Relaxed structures: Fm-3m NaBr(110) on Pmc21 ScAlN2(010) [wurtzite (10-10)]

2 cells of NaBr(110) on 3 of ScAlN2(010), with [001] along [10-1]; the film is strained by +2.6% and −2.3% in the plane and +0.2% along its normal. The learned potential PET-MAD placed the film on the substrate, for up to three pairs of terminations. DFT then relaxed up to 6 Å on each side of the interface, with the rest of the substrate held and the rest of the film rigid, and the same atoms of each slab alone.

The interface (24 Al, 18 Br, 48 N, 18 Na and 24 Sc atoms), relaxed in r2SCAN+rVV10:
132
Lattice="3.3217 4.9339 0 -6.6435 4.9339 0 0 0 53.76" pbc="T T F"
Sc -3.328 4.903 6.63
Sc -0.006 4.903 6.63
Sc -3.328 9.837 6.63
N -3.328 2.862 6.656
N -0.006 2.862 6.656
N -3.328 7.796 6.656
Al -1.668 2.433 7.493
Al -4.989 7.366 7.493
Al -1.668 7.366 7.493
N -4.989 5.445 7.637
N -1.667 5.445 7.637
N 1.654 5.445 7.637
N -1.666 2.97 9.307
N 1.655 2.97 9.307
N -1.666 7.904 9.307
Al -4.988 4.844 9.427
Al -1.666 4.844 9.427
Al 1.656 4.844 9.427
N -0.005 0.309 10.332
N -3.326 5.243 10.332
N -0.005 5.243 10.332
Sc -3.325 2.473 10.379
Sc -0.004 2.473 10.379
Sc -3.325 7.407 10.379
Sc 0 0.003 12.448
Sc -3.322 4.937 12.448
Sc 0 4.937 12.448
N -3.322 2.775 12.496
N 0 2.775 12.496
N -3.322 7.709 12.496
Al -1.661 2.375 13.423
Al -4.983 7.309 13.423
Al -1.661 7.309 13.423
N -4.983 5.431 13.542
N -1.661 5.431 13.542
N 1.661 5.431 13.542
N -1.661 2.964 15.194
N 1.661 2.964 15.194
N -1.661 7.897 15.194
Al -4.983 4.842 15.313
Al -1.661 4.842 15.313
Al 1.661 4.842 15.313
N 0 0.308 16.241
N -3.322 5.242 16.241
N 0 5.242 16.241
Sc -3.322 2.47 16.288
Sc 0 2.47 16.288
Sc -3.322 7.404 16.288
Sc 0 0.003 18.364
N -3.322 2.775 18.412
N 0 2.775 18.412
Sc -3.322 4.937 18.364
Sc 0 4.937 18.364
N -3.322 7.709 18.412
Al -1.661 2.375 19.339
Al -4.983 7.309 19.339
Al -1.661 7.309 19.339
N -4.983 5.431 19.458
N -1.661 5.431 19.458
N 1.661 5.431 19.458
N -1.661 2.964 21.11
N 1.661 2.964 21.11
N -1.661 7.897 21.11
Al -4.983 4.842 21.229
Al -1.661 4.842 21.229
Al 1.661 4.842 21.229
N 0 0.308 22.156
Sc -3.322 2.47 22.204
Sc 0 2.47 22.204
N -3.322 5.242 22.156
N 0 5.242 22.156
Sc -3.322 7.404 22.204
Sc -0.009 0.013 24.283
N -3.324 2.781 24.305
N -0.022 2.767 24.324
Sc -3.316 4.939 24.27
Sc -0.021 4.926 24.27
N -3.323 7.722 24.33
Al -1.69 2.371 25.245
Al -4.994 7.308 25.227
Al -1.646 7.308 25.227
N -4.972 5.44 25.33
N 1.627 5.423 25.349
N -1.664 5.429 25.372
N 1.588 2.926 27.029
N -1.697 2.959 27.041
N -1.574 7.937 26.986
Al 1.579 4.823 27.13
Al -4.912 4.916 27.135
Al -1.678 4.891 27.189
N -0.021 0.215 27.923
Sc -0.065 2.253 28.022
N -3.307 5.45 28.047
Sc -3.274 7.604 27.999
N -0.021 5.307 28.069
Sc -0.007 7.369 28.14
Na 0.254 4.76 30.347
Na -3.278 5.425 30.372
Br -1.406 2.237 30.507
Br -1.739 8.079 30.459
Na 0.108 0.217 32.333
Br 1.763 2.689 32.334
Na -3.248 2.675 32.718
Br -1.552 5.147 32.691
Br -1.53 1.387 34.582
Na 0.141 3.837 34.579
Br -4.924 3.988 34.585
Na -3.264 6.463 34.576
Na 0.096 0.219 36.691
Na -3.226 2.686 36.691
Br 1.757 2.686 36.691
Br -1.565 5.153 36.691
Br -1.565 1.452 38.778
Br -4.886 3.919 38.778
Na 0.096 3.919 38.778
Na -3.226 6.386 38.778
Na 0.096 0.219 40.865
Na -3.226 2.686 40.865
Br 1.757 2.686 40.865
Br -1.565 5.153 40.865
Na 0.092 3.92 42.921
Na -3.23 6.387 42.921
Br -1.564 1.452 42.969
Br -4.886 3.919 42.969
Br 1.755 2.689 45.01
Br -1.567 5.156 45.01
Na 0.102 0.221 45.131
Na -3.22 2.688 45.131
Na 0.093 3.926 46.947
Na -3.229 6.393 46.947
Br -1.562 1.451 47.167
Br -4.884 3.918 47.167

The strained slab of Fm-3m NaBr(110) alone (18 Br and 18 Na atoms), relaxed in r2SCAN+rVV10:
36
Lattice="3.3217 4.9339 0 -6.6435 4.9339 0 0 0 30.24" pbc="T T F"
Br -1.578 1.445 6.731
Br -4.89 3.925 6.733
Na 0.073 3.918 6.944
Na -3.229 6.408 6.947
Na 0.085 0.218 8.76
Na -3.232 2.688 8.758
Br 1.742 2.69 8.887
Br -1.577 5.157 8.888
Br -1.573 1.454 10.933
Br -4.898 3.918 10.933
Na 0.084 3.923 10.978
Na -3.242 6.385 10.978
Na 0.086 0.22 13.033
Na -3.236 2.687 13.033
Br 1.747 2.687 13.033
Br -1.575 5.154 13.033
Br -1.575 1.454 15.12
Br -4.897 3.921 15.12
Na 0.086 3.921 15.12
Na -3.236 6.388 15.12
Na 0.086 0.22 17.207
Na -3.236 2.687 17.207
Br 1.747 2.687 17.207
Br -1.575 5.154 17.207
Br -1.574 1.453 19.311
Br -4.896 3.92 19.311
Na 0.082 3.922 19.263
Na -3.24 6.389 19.263
Br 1.745 2.69 21.352
Br -1.577 5.157 21.352
Na 0.092 0.223 21.473
Na -3.23 2.69 21.473
Na 0.083 3.927 23.289
Na -3.239 6.394 23.289
Br -1.572 1.452 23.509
Br -4.894 3.919 23.509
